Relaxed structures from a DFT study of these cases:
- a Si dangling bond (backed by three Si, a model of the Pb1 centre) with N in place of the Si near the interface of SiO2 on Si(001)
- a Si dangling bond (backed by three Si, a model of the Pb1 centre) near the interface of SiO2 on Si(001)

They can include metastable forms and reference structures, such as a clean host or a free molecule. Learned potentials proposed many of the starting structures, and made any amorphous part.

A periodic cell (H5NO86Si165, charge +1, net moment 1 μB), relaxed in r2SCAN:
257
Lattice="12.1738 0 0 0 12.1738 0 -0.3008 0.1299 29.8115" pbc="T T T"
O 5.988 6.189 0.122
O 3.889 1.292 0.254
Si 2.478 8.938 0.383
Si 8.895 11.133 0.374
Si 2.314 0.9 0.541
Si 4.532 5.552 0.619
Si 11.71 7.731 0.589
O 10.036 10.032 0.647
Si 5.404 1.772 0.677
Si 11.908 3.928 0.698
Si 7.453 6.835 0.658
Si 9.533 3.328 0.831
O 9.502 0.307 1.013
N 7.352 10.646 1.134
Si 2.36 10.96 1.691
Si 3.548 7.343 1.822
Si 1.14 2.447 1.911
Si 12.104 5.905 1.944
Si 7.265 8.947 1.868
Si 6.348 12.003 1.851
Si 4.901 3.668 2.019
Si 8.416 5.08 1.975
Si 10.844 9.429 1.959
Si 9.576 1.432 2.204
Si 0.513 10.427 3.129
Si 4.281 11.51 3.078
Si 1.775 6.657 3.233
Si 5.382 8.133 3.159
Si 2.966 3.145 3.263
Si 11.574 1.764 3.365
Si 6.675 4.33 3.368
Si 10.259 5.566 3.358
Si 9.046 9.094 3.42
Si 7.794 0.71 3.495
Si 3.619 1.214 4.492
Si 1.121 8.559 4.526
Si 10.886 3.667 4.643
Si 6.027 6.247 4.571
Si 4.764 9.818 4.648
Si 2.385 4.918 4.682
Si 8.478 10.992 4.722
Si -0.034 12.126 4.69
Si 7.203 2.537 4.789
Si 9.654 7.315 4.787
Si 1.823 0.613 5.956
Si 5.34 1.867 6.011
Si 0.537 4.301 6.002
Si 4.226 5.572 5.979
Si 11.534 7.975 6.015
Si 2.927 9.17 5.961
Si 6.611 10.386 6.025
Si 9.086 3.085 6.062
Si 7.798 6.732 6.063
Si 10.303 11.579 6.065
Si 1.172 2.454 7.328
Si 5.999 0.05 7.376
Si 9.691 1.252 7.4
Si 4.782 3.716 7.355
Si 8.437 4.903 7.411
Si -0.058 6.128 7.37
Si 3.576 7.365 7.359
Si 7.217 8.569 7.412
Si 10.902 9.763 7.421
Si 2.369 10.986 7.363
Si 7.837 0.655 8.73
Si 11.525 1.873 8.728
Si 2.969 3.099 8.717
Si 10.286 5.53 8.737
Si 1.767 6.726 8.731
Si 4.18 11.593 8.737
Si 6.608 4.277 8.75
Si 5.395 7.948 8.761
Si 9.057 9.156 8.769
Si 0.55 10.408 8.754
Si -0.061 0.067 10.11
Si 3.572 1.266 10.082
Si 7.24 2.469 10.114
Si 10.916 3.703 10.098
Si 2.379 4.905 10.105
Si 5.996 6.101 10.125
Si 9.653 7.314 10.126
Si 1.142 8.553 10.08
Si 4.793 9.78 10.108
Si 8.447 11.011 10.095
Si 5.4 1.856 11.446
Si 2.958 9.143 11.444
Si 1.756 0.675 11.477
Si 9.079 3.111 11.458
Si 0.581 4.286 11.474
Si 4.183 5.499 11.515
Si 7.831 6.686 11.503
Si 11.495 7.937 11.453
Si 6.617 10.41 11.458
Si 10.268 11.642 11.451
Si 6.004 0.061 12.831
Si 9.689 1.308 12.824
Si -0.021 6.113 12.808
Si 7.196 8.558 12.778
Si 10.845 9.78 12.759
Si 2.341 10.972 12.766
Si 1.196 2.491 12.896
Si 4.816 3.646 12.853
Si 8.461 4.87 12.913
Si 3.545 7.349 12.852
Si 8.999 9.211 14.118
Si 0.504 10.336 14.099
Si 4.144 11.562 14.136
Si 7.837 0.76 14.167
Si 11.505 1.91 14.217
Si 10.374 5.514 14.195
Si 5.388 7.985 14.172
Si 3.06 3.018 14.294
Si 6.598 4.231 14.281
Si 1.749 6.696 14.262
Si 9.728 7.41 15.425
Si 8.374 11.073 15.44
Si -0.093 12.164 15.433
Si 5.993 6.167 15.492
Si 4.781 9.792 15.549
Si 3.599 1.109 15.639
Si 2.517 4.891 15.619
Si 1.055 8.548 15.559
Si 10.942 3.715 15.652
Si 7.161 2.403 15.762
Si 7.96 6.601 16.672
Si 10.284 11.442 16.736
Si 1.781 0.118 16.829
Si 2.836 9.361 16.831
Si 6.444 10.941 16.791
Si 8.908 3.561 16.907
Si 11.25 8.459 16.907
Si 5.542 1.064 17.018
Si 0.701 4.317 16.965
Si 4.326 5.579 17.026
O 8.322 5.079 17.145
O 10.743 9.959 17.262
O 2.328 10.829 17.328
O 0.408 5.782 17.613
H 4.817 4.351 17.724
H 10.035 0.149 17.908
O 7.859 7.64 17.922
O 1.279 0.775 18.23
O 1.053 3.357 18.239
O 3.077 8.427 18.165
O 6.894 10.171 18.18
O 9.25 3.097 18.439
O 11.327 7.826 18.405
Si 4.155 7.306 18.664
Si 7.038 8.691 18.833
Si 11.725 6.335 18.868
O 10.406 5.434 19.039
O 5.546 8.086 18.97
Si 1.588 2.094 19.101
Si 4.619 1.349 19.235
O 3.204 2.192 19.294
Si 9.68 4.12 19.635
O 4.335 12.014 19.801
O 3.714 6.708 20.125
O 5.669 2.11 20.208
O 0.461 6.35 20.182
O 7.844 8.839 20.218
O 8.39 4.618 20.439
O 0.777 1.961 20.497
O 10.74 3.361 20.549
H 2.122 11.025 20.563
O 6.061 5.715 20.794
Si 3.457 11.379 21.039
H 2.418 7.982 21.132
O 8.042 1.494 21.194
O 8.701 11.156 21.214
O 10.6 0.839 21.287
Si 11.537 2.171 21.267
Si 4.689 6.337 21.39
Si 7.263 4.928 21.532
Si 6.568 2.035 21.556
Si 8.107 9.697 21.57
O 4.184 10.062 21.634
Si 0.545 6.944 21.682
Si 9.108 0.429 21.788
O 1.761 7.993 21.835
O 11.329 7.693 22.012
O 6.707 3.534 22.147
O 3.358 0.323 22.207
O 5.047 7.68 22.201
O 3.976 5.216 22.305
O 6.692 9.807 22.326
O 9.169 9.006 22.55
Si 5.202 9.243 22.574
O 5.864 1.072 22.661
O 0.703 5.671 22.666
O 7.792 5.861 22.748
O 11.788 2.651 22.791
Si 4.334 1.119 23.214
O 3.876 2.662 23.164
O 9.921 4.504 23.243
Si 10.406 8.232 23.211
O 8.988 0.481 23.414
Si 3.843 4.211 23.57
Si 10.973 3.479 23.921
Si 8.954 5.648 23.856
O 9.8 7.002 24.081
Si 1.038 5.292 24.194
O 11.302 9.144 24.214
O 4.925 9.431 24.167
O 2.414 4.472 24.265
O 11.309 0.223 24.49
O 4.253 0.434 24.685
Si 9.853 0.885 24.72
O 5.01 4.5 24.665
O 10.088 2.483 24.837
O -0.131 4.33 24.789
O 1.147 6.652 25.045
O 1.708 11.966 24.984
O 4.74 7.044 25.074
O 8.352 5.173 25.266
Si 5.396 8.485 25.401
O 7.029 8.444 25.516
Si 0.234 12.133 25.631
Si 4.902 5.627 25.824
Si 11.163 9.369 25.822
Si 3.101 12.265 25.767
O 9.56 9.432 26.042
O 9.222 0.363 26.111
O -0.249 10.727 26.321
Si 1.098 7.372 26.486
O 2.23 8.532 26.517
Si 8.02 9.279 26.502
O 0.332 1.296 26.59
O 11.833 8.118 26.63
O 7.354 10.762 26.57
O 2.931 1.401 26.721
Si 7.703 5.152 26.734
O 3.635 5.258 26.736
O 6.225 5.8 26.728
O 4.809 8.942 26.846
O 3.33 11.005 26.75
O 7.417 3.634 27.177
Si 3.328 9.468 27.243
Si 8.124 12.043 27.191
Si 1.582 1.924 27.455
O 7.186 1.113 27.575
O 1.755 3.545 27.636
O 1.365 6.212 27.613
Si 2.467 5.015 27.809
O 8.68 5.95 27.758
O 8.107 8.543 27.943
Si 7.277 2.536 28.333
O 8.695 11.491 28.594
Si 8.706 7.261 28.743
O 3.051 9.368 28.842
O 1.333 1.197 28.887
H -0.167 4.296 29.1
O 5.913 2.577 29.225
O 8.566 2.794 29.282
O 3.193 5.179 29.258
O 10.248 7.517 29.269
O 0.663 8.495 29.796

A periodic cell (H5NO86Si165, charge -1, net moment 1 μB), relaxed in r2SCAN:
257
Lattice="12.1738 0 0 0 12.1738 0 -0.3008 0.1299 29.8115" pbc="T T T"
O 5.988 6.188 0.112
O 3.885 1.295 0.234
Si 2.473 8.937 0.396
Si 8.888 11.139 0.379
Si 2.312 0.894 0.552
Si 4.535 5.55 0.63
Si 11.709 7.739 0.595
Si 5.397 1.767 0.682
Si 11.912 3.928 0.703
Si 7.448 6.836 0.67
O 10.046 10.06 0.653
Si 9.536 3.34 0.831
O 9.469 0.338 0.979
N 7.347 10.646 1.126
Si 2.357 10.958 1.686
Si 3.546 7.34 1.821
Si 1.145 2.444 1.91
Si 12.105 5.91 1.933
Si 7.261 8.947 1.873
Si 6.341 12.004 1.853
Si 4.902 3.664 2.018
Si 8.416 5.085 1.981
Si 10.85 9.435 1.963
Si 9.57 1.441 2.196
Si 0.512 10.43 3.135
Si 4.276 11.512 3.081
Si 1.77 6.658 3.232
Si 5.38 8.132 3.16
Si 2.965 3.146 3.264
Si 11.571 1.761 3.357
Si 6.673 4.333 3.369
Si 10.264 5.569 3.357
Si 9.046 9.096 3.419
Si 7.794 0.714 3.491
Si 3.612 1.218 4.495
Si 1.119 8.559 4.522
Si 10.888 3.665 4.634
Si 6.027 6.251 4.571
Si 4.761 9.818 4.647
Si 2.387 4.922 4.678
Si 8.475 10.994 4.718
Si -0.036 12.128 4.689
Si 7.202 2.539 4.788
Si 9.655 7.317 4.784
Si 1.82 0.619 5.959
Si 5.34 1.865 6.01
Si 0.539 4.299 6.001
Si 4.223 5.575 5.982
Si 11.533 7.977 6.016
Si 2.925 9.168 5.964
Si 6.608 10.386 6.025
Si 9.088 3.085 6.06
Si 7.799 6.732 6.064
Si 10.302 11.58 6.065
Si 1.171 2.458 7.329
Si 4.784 3.718 7.348
Si 6 0.049 7.373
Si 9.691 1.252 7.398
Si 8.44 4.904 7.41
Si -0.055 6.129 7.364
Si 3.576 7.367 7.357
Si 7.216 8.569 7.409
Si 10.901 9.762 7.421
Si 2.367 10.987 7.355
Si 7.84 0.655 8.732
Si 11.525 1.874 8.73
Si 2.97 3.102 8.715
Si 6.607 4.278 8.748
Si 10.288 5.53 8.736
Si 1.764 6.729 8.73
Si 4.18 11.592 8.732
Si 5.395 7.947 8.759
Si 9.057 9.154 8.77
Si 0.552 10.407 8.752
Si -0.06 0.067 10.111
Si 3.574 1.267 10.081
Si 7.241 2.47 10.114
Si 10.917 3.705 10.099
Si 2.382 4.91 10.106
Si 5.999 6.102 10.128
Si 9.655 7.312 10.129
Si 1.141 8.555 10.084
Si 4.793 9.78 10.108
Si 8.448 11.009 10.098
Si 5.401 1.854 11.446
Si 2.962 9.144 11.444
Si 1.761 0.675 11.477
Si 9.078 3.113 11.458
Si 0.58 4.288 11.473
Si 4.182 5.502 11.517
Si 7.829 6.685 11.503
Si 11.496 7.936 11.454
Si 6.619 10.407 11.457
Si 10.273 11.637 11.453
Si 6.007 0.059 12.829
Si 9.692 1.308 12.821
Si 4.818 3.647 12.849
Si -0.019 6.113 12.814
Si 7.199 8.556 12.783
Si 10.846 9.777 12.769
Si 2.343 10.971 12.767
Si 1.197 2.493 12.893
Si 8.464 4.872 12.918
Si 3.547 7.351 12.858
Si 9 9.206 14.121
Si 0.512 10.333 14.099
Si 4.151 11.561 14.136
Si 7.843 0.756 14.169
Si 11.509 1.905 14.219
Si 10.373 5.517 14.197
Si 5.39 7.985 14.172
Si 3.062 3.018 14.292
Si 6.594 4.232 14.28
Si 1.75 6.7 14.262
Si 9.729 7.41 15.442
Si 8.381 11.072 15.444
Si -0.089 12.159 15.435
Si 5.999 6.169 15.497
Si 3.598 1.111 15.638
Si 10.943 3.713 15.648
Si 2.515 4.891 15.617
Si 1.061 8.551 15.571
Si 4.785 9.791 15.557
Si 7.168 2.402 15.758
Si 7.96 6.595 16.669
Si 10.29 11.437 16.734
Si 1.786 0.113 16.826
Si 2.841 9.366 16.827
Si 6.45 10.937 16.786
Si 8.91 3.562 16.9
Si 11.257 8.463 16.9
Si 5.548 1.06 17.008
Si 0.7 4.311 16.953
Si 4.324 5.58 17.019
O 8.326 5.077 17.172
O 10.747 9.959 17.285
O 2.335 10.832 17.348
O 0.408 5.77 17.621
H 4.819 4.368 17.743
H 10.042 0.147 17.905
O 7.855 7.628 17.933
O 1.28 0.77 18.234
O 1.054 3.358 18.243
O 3.081 8.438 18.176
O 6.894 10.167 18.186
O 9.261 3.095 18.439
O 11.338 7.829 18.409
Si 4.154 7.307 18.653
Si 7.036 8.686 18.827
Si 11.727 6.339 18.862
O 5.545 8.082 18.992
Si 1.589 2.092 19.093
O 10.406 5.445 19.061
Si 4.623 1.351 19.216
O 3.203 2.186 19.306
Si 9.679 4.122 19.627
O 4.347 12.018 19.808
O 3.71 6.708 20.124
O 5.666 2.112 20.208
O 0.461 6.348 20.183
O 7.842 8.835 20.221
O 8.388 4.61 20.443
O 0.775 1.962 20.495
O 10.731 3.364 20.558
H 2.127 11.025 20.556
O 6.061 5.712 20.799
Si 3.461 11.383 21.031
H 2.414 7.97 21.12
O 8.038 1.488 21.198
O 8.705 11.152 21.219
O 10.6 0.839 21.29
Si 11.537 2.173 21.261
Si 4.687 6.34 21.382
Si 7.263 4.923 21.532
Si 6.562 2.033 21.551
Si 8.105 9.692 21.565
O 4.184 10.067 21.636
Si 0.545 6.942 21.677
Si 9.108 0.427 21.789
O 1.768 7.984 21.834
O 11.333 7.698 22.015
O 3.352 0.321 22.208
O 6.705 3.53 22.151
O 5.048 7.68 22.2
O 3.975 5.22 22.303
O 6.693 9.808 22.329
O 9.166 9.002 22.551
Si 5.202 9.244 22.571
O 5.86 1.071 22.659
O 0.696 5.671 22.669
O 7.791 5.855 22.75
O 11.789 2.649 22.79
Si 4.329 1.118 23.211
O 3.874 2.663 23.164
O 9.919 4.499 23.248
Si 10.405 8.23 23.211
O 8.99 0.478 23.416
Si 3.842 4.214 23.565
Si 10.974 3.475 23.921
Si 8.951 5.644 23.86
O 9.801 6.997 24.079
Si 1.036 5.293 24.194
O 11.297 9.145 24.216
O 4.921 9.432 24.164
O 2.412 4.471 24.259
O 11.313 0.22 24.488
O 4.249 0.433 24.681
Si 9.856 0.879 24.722
O 5.008 4.503 24.661
O 10.091 2.477 24.838
O -0.131 4.327 24.789
O 1.145 6.652 25.045
O 1.707 11.958 24.984
O 4.735 7.046 25.066
O 8.349 5.173 25.27
Si 5.393 8.485 25.398
O 7.026 8.448 25.509
Si 0.235 12.131 25.633
Si 4.897 5.63 25.821
Si 11.158 9.366 25.826
Si 3.101 12.261 25.768
O 9.556 9.427 26.042
O 9.23 0.353 26.11
O -0.253 10.726 26.32
Si 1.099 7.37 26.49
O 2.23 8.529 26.512
Si 8.014 9.279 26.506
O 0.335 1.295 26.586
O 11.833 8.115 26.625
O 7.353 10.766 26.557
O 2.93 1.396 26.716
Si 7.698 5.156 26.741
O 3.628 5.258 26.725
O 6.221 5.812 26.718
O 3.333 10.998 26.744
O 4.806 8.939 26.843
O 7.396 3.639 27.172
Si 8.127 12.04 27.195
Si 3.326 9.463 27.251
Si 1.585 1.918 27.465
O 7.2 1.121 27.564
O 1.761 3.541 27.628
O 1.365 6.206 27.608
Si 2.471 5.011 27.815
O 8.675 5.957 27.756
O 8.093 8.54 27.938
Si 7.275 2.541 28.338
O 8.69 11.473 28.587
Si 8.7 7.264 28.758
O 3.048 9.365 28.841
O 1.332 1.185 28.884
H -0.173 4.293 29.1
O 5.908 2.566 29.217
O 3.202 5.179 29.25
O 8.568 2.818 29.268
O 10.244 7.534 29.261
O 0.661 8.498 29.778

A periodic cell (H5NO86Si165), relaxed in HSE06:
257
Lattice="12.1738 0 0 0 12.1738 0 -0.3008 0.1299 29.8115" pbc="T T T"
O 0.958 8.375 0.012
O 5.991 6.2 0.153
O 3.898 1.279 0.286
Si 2.472 8.944 0.408
Si 8.886 11.152 0.4
Si 2.322 0.895 0.578
Si 4.535 5.555 0.64
Si 11.702 7.75 0.621
Si 5.41 1.761 0.71
Si 11.916 3.938 0.743
Si 7.451 6.845 0.69
O 10.061 10.105 0.704
Si 9.544 3.358 0.873
O 9.424 0.37 0.992
N 7.348 10.648 1.155
Si 2.363 10.958 1.71
Si 3.546 7.344 1.832
Si 1.147 2.445 1.933
Si 7.266 8.955 1.893
Si 6.349 12.001 1.881
Si 4.903 3.668 2.029
Si 8.418 5.099 2.01
Si 12.103 5.922 1.963
Si 10.855 9.445 1.992
Si 9.563 1.45 2.219
Si 4.281 11.509 3.1
Si 5.38 8.136 3.174
Si 0.522 10.429 3.16
Si 2.969 3.149 3.28
Si 1.777 6.662 3.251
Si 11.573 1.755 3.369
Si 6.673 4.334 3.384
Si 10.264 5.577 3.381
Si 9.049 9.099 3.439
Si 7.796 0.713 3.519
Si 3.617 1.218 4.5
Si 1.125 8.559 4.539
Si 10.887 3.664 4.64
Si 6.027 6.253 4.577
Si 2.389 4.924 4.69
Si 4.762 9.817 4.662
Si 8.479 10.993 4.737
Si -0.035 12.128 4.705
Si 7.199 2.542 4.803
Si 9.656 7.321 4.805
Si 1.824 0.619 5.963
Si 5.336 1.868 6.018
Si 0.536 4.299 6.002
Si 4.227 5.578 5.987
Si 11.537 7.979 6.027
Si 2.926 9.169 5.975
Si 6.61 10.387 6.035
Si 9.089 3.087 6.063
Si 7.796 6.735 6.071
Si 10.304 11.579 6.077
Si 1.173 2.459 7.329
Si 5.996 0.05 7.377
Si 9.691 1.254 7.4
Si 4.783 3.72 7.355
Si 8.439 4.904 7.41
Si -0.056 6.126 7.368
Si 3.577 7.366 7.365
Si 7.216 8.569 7.417
Si 10.902 9.764 7.428
Si 2.366 10.989 7.364
Si 7.838 0.656 8.727
Si 11.525 1.875 8.725
Si 2.968 3.104 8.715
Si 6.607 4.278 8.746
Si 10.286 5.531 8.734
Si 1.764 6.726 8.731
Si 4.179 11.594 8.735
Si 5.394 7.949 8.762
Si 9.057 9.154 8.771
Si 0.551 10.41 8.756
Si -0.064 0.07 10.106
Si 3.57 1.269 10.073
Si 7.24 2.47 10.107
Si 10.917 3.704 10.091
Si 2.38 4.908 10.102
Si 5.997 6.101 10.121
Si 9.654 7.312 10.125
Si 1.139 8.554 10.077
Si 4.791 9.782 10.104
Si 8.445 11.011 10.09
Si 5.398 1.856 11.435
Si 9.077 3.112 11.448
Si 11.494 7.937 11.445
Si 2.959 9.143 11.432
Si 6.618 10.41 11.446
Si 10.269 11.641 11.443
Si 1.756 0.678 11.467
Si 0.578 4.287 11.464
Si 4.18 5.501 11.507
Si 7.828 6.683 11.494
Si 6.004 0.061 12.816
Si 9.687 1.309 12.811
Si 4.814 3.646 12.84
Si -0.023 6.112 12.799
Si 3.542 7.351 12.842
Si 7.197 8.558 12.764
Si 10.844 9.779 12.751
Si 2.338 10.972 12.75
Si 1.194 2.493 12.883
Si 8.459 4.868 12.905
Si 5.387 7.985 14.146
Si 8.997 9.21 14.095
Si 0.509 10.332 14.077
Si 4.146 11.564 14.111
Si 7.836 0.761 14.152
Si 11.504 1.907 14.203
Si 10.367 5.514 14.174
Si 1.746 6.699 14.24
Si 3.057 3.02 14.279
Si 6.59 4.229 14.266
Si 9.723 7.411 15.407
Si 8.378 11.074 15.419
Si -0.092 12.157 15.411
Si 5.991 6.171 15.472
Si 1.06 8.549 15.545
Si 4.781 9.793 15.521
Si 3.595 1.105 15.614
Si 10.936 3.716 15.631
Si 2.508 4.895 15.6
Si 7.154 2.401 15.745
Si 7.955 6.604 16.637
Si 10.29 11.429 16.71
Si 1.784 0.107 16.802
Si 2.845 9.359 16.797
Si 6.443 10.937 16.752
Si 8.899 3.567 16.881
Si 0.696 4.309 16.94
Si 11.254 8.451 16.866
Si 5.534 1.051 16.993
Si 4.321 5.578 16.994
O 8.318 5.082 17.116
O 10.746 9.948 17.234
O 2.337 10.824 17.301
O 0.406 5.758 17.617
H 4.81 4.354 17.695
H 10.045 0.132 17.885
O 7.857 7.642 17.892
O 3.096 8.425 18.132
O 6.88 10.164 18.144
O 1.284 0.758 18.206
O 1.061 3.332 18.199
O 9.232 3.107 18.417
O 11.325 7.816 18.368
Si 4.164 7.302 18.633
Si 11.712 6.334 18.848
Si 7.038 8.691 18.798
O 10.396 5.435 19.033
O 5.555 8.072 18.953
Si 1.586 2.078 19.07
Si 4.609 1.325 19.217
O 3.199 2.174 19.279
Si 9.669 4.119 19.613
O 4.313 12.004 19.81
O 3.726 6.708 20.101
O 5.667 2.072 20.193
O 0.429 6.359 20.173
O 7.844 8.855 20.184
O 8.394 4.614 20.442
O 0.762 1.953 20.462
O 10.725 3.345 20.519
H 2.107 11.015 20.593
O 6.076 5.726 20.798
H 2.418 7.95 21.085
Si 3.445 11.378 21.055
O 8.028 1.466 21.21
Si 11.528 2.164 21.237
O 8.709 11.144 21.232
O 10.592 0.834 21.278
Si 4.693 6.338 21.369
Si 6.553 2.015 21.546
Si 7.263 4.915 21.529
Si 8.101 9.684 21.549
Si 0.537 6.968 21.66
O 4.179 10.073 21.661
Si 9.11 0.418 21.797
O 1.748 8.024 21.769
O 11.335 7.718 22.019
O 6.692 3.52 22.116
O 3.347 0.327 22.219
O 5.022 7.676 22.197
O 3.983 5.207 22.274
O 6.687 9.783 22.304
O 9.151 8.977 22.529
Si 5.198 9.235 22.576
O 5.846 1.076 22.665
O 0.719 5.706 22.652
O 11.782 2.65 22.759
O 7.783 5.819 22.767
Si 4.32 1.125 23.222
O 3.867 2.667 23.173
O 9.922 4.493 23.249
Si 10.389 8.228 23.208
O 9.011 0.48 23.422
Si 3.848 4.222 23.55
Si 10.987 3.472 23.904
Si 8.954 5.629 23.866
O 9.791 6.989 24.065
O 2.425 4.5 24.241
Si 1.047 5.31 24.173
O 11.262 9.146 24.224
O 4.942 9.418 24.17
O 11.323 0.224 24.513
O 5.013 4.519 24.641
O 4.239 0.444 24.694
Si 9.868 0.884 24.731
O 10.115 2.479 24.834
O -0.111 4.329 24.753
O 1.149 6.656 25.041
O 1.706 11.96 25.008
O 4.735 7.049 25.103
O 8.378 5.165 25.29
Si 5.395 8.488 25.421
O 7.024 8.458 25.549
Si 0.237 12.123 25.658
Si 4.906 5.619 25.823
Si 11.154 9.357 25.834
Si 3.099 12.266 25.785
O 9.235 0.367 26.121
O 9.559 9.413 26.08
O -0.255 10.714 26.328
Si 1.108 7.366 26.485
O 2.232 8.53 26.528
Si 8.016 9.285 26.538
O 0.341 1.275 26.627
O 11.842 8.108 26.623
O 7.371 10.777 26.585
O 2.932 1.395 26.74
O 3.653 5.216 26.735
O 6.234 5.792 26.712
Si 7.713 5.153 26.752
O 3.328 11.004 26.761
O 4.8 8.954 26.856
O 7.416 3.643 27.207
Si 8.149 12.048 27.216
Si 3.32 9.47 27.262
Si 1.59 1.914 27.488
O 7.236 1.13 27.607
O 1.388 6.199 27.596
O 1.765 3.536 27.657
Si 2.486 5.003 27.817
O 8.671 5.968 27.774
O 8.091 8.549 27.973
Si 7.298 2.55 28.372
O 8.701 11.469 28.611
Si 8.7 7.269 28.773
O 1.349 1.192 28.916
O 3.035 9.373 28.854
H -0.173 4.3 29.141
O 5.934 2.553 29.258
O 8.579 2.854 29.309
O 3.212 5.192 29.256
O 10.235 7.539 29.299
